Relaxed point defects in Ca3Rh2Sb3 (Cmcm)

Each is one defect in a periodic cell, named by the atoms that it adds and removes. Nearby atoms may have rearranged, and its site needn't be the most stable one. Unless it was free, the lattice is the bulk crystal's, which may come from another functional.

One Rh vacancy (Ca30Rh19Sb30), relaxed in r2SCAN:
79
Lattice="0 0 15.056 0 11.0683 -15.056 -11.4413 16.6024 -15.056" pbc="T T T"
Sb -9.145 23.612 -23.157
Sb -9.192 20.753 -21.988
Rh -6.902 19.847 -21.101
Sb -6.849 18.355 -18.833
Ca -9.104 20.565 -18.781
Sb -9.165 23.893 -18.831
Ca -9.162 17.472 -16.727
Ca -4.574 17.479 -16.721
Rh -6.865 19.835 -16.561
Sb -6.866 15.129 -15.624
Sb -9.143 20.664 -15.592
Sb -6.87 18.064 -14.501
Sb -9.149 23.596 -14.492
Rh -6.859 13.369 -13.566
Rh -2.29 13.357 -13.544
Rh -9.151 18.891 -13.544
Ca -9.154 15.718 -13.397
Ca -4.58 15.721 -13.384
Sb 0 9.296 -11.302
Ca -4.586 12.641 -11.294
Sb -6.866 14.847 -11.295
Ca -6.855 18.175 -11.294
Sb -9.147 20.359 -11.268
Ca -9.151 23.702 -11.297
Ca -6.871 10.201 -9.176
Ca -2.285 10.189 -9.204
Ca -9.156 15.723 -9.204
Ca -4.57 15.735 -9.176
Rh 0 7.814 -9.037
Rh -6.853 13.383 -9.023
Rh -2.267 13.409 -8.936
Rh -9.174 18.943 -8.936
Sb -4.575 12.549 -8.088
Sb -6.867 18.084 -8.088
Sb -4.584 9.598 -6.963
Sb 0 9.593 -6.991
Sb -6.857 15.132 -6.963
Rh -2.287 8.782 -6.046
Rh -9.155 14.316 -6.046
Rh -4.539 14.313 -6.045
Ca 0 6.433 -5.897
Ca -6.869 11.953 -5.874
Ca -2.249 11.978 -5.868
Ca -9.193 17.512 -5.868
Ca -4.573 17.487 -5.874
Sb -2.276 7.291 -3.775
Ca -4.571 9.496 -3.773
Ca 0 9.522 -3.768
Sb -4.592 12.821 -3.777
Ca -6.871 15.03 -3.773
Ca -2.338 3.963 -3.725
Ca 0 6.406 -1.654
Ca -6.867 11.944 -1.665
Ca -2.279 11.937 -1.671
Rh -2.288 8.757 -1.499
Rh -9.154 14.292 -1.499
Rh -4.576 14.301 -1.505
Rh 0 3.245 -1.434
Sb -4.576 9.594 -0.568
Sb 0 9.584 -0.561
Sb -2.299 4.062 -0.536
Sb 0 1.465 0.586
Sb -2.292 6.994 0.564
Sb -4.572 12.53 0.555
Rh -4.583 7.834 1.49
Rh 0 7.819 1.491
Ca 0 4.644 1.685
Ca -6.861 10.187 1.672
Ca -2.287 10.184 1.659
Ca 0 1.559 3.781
Sb -2.294 3.757 3.787
Ca -2.29 7.1 3.759
Sb -4.575 9.313 3.761
Ca 0 4.638 5.871
Rh -4.588 7.849 6.033
Sb 0 1.359 6.924
Sb -2.296 7.01 6.955
Sb -2.249 4.151 8.124
Sb 0 1.771 11.34
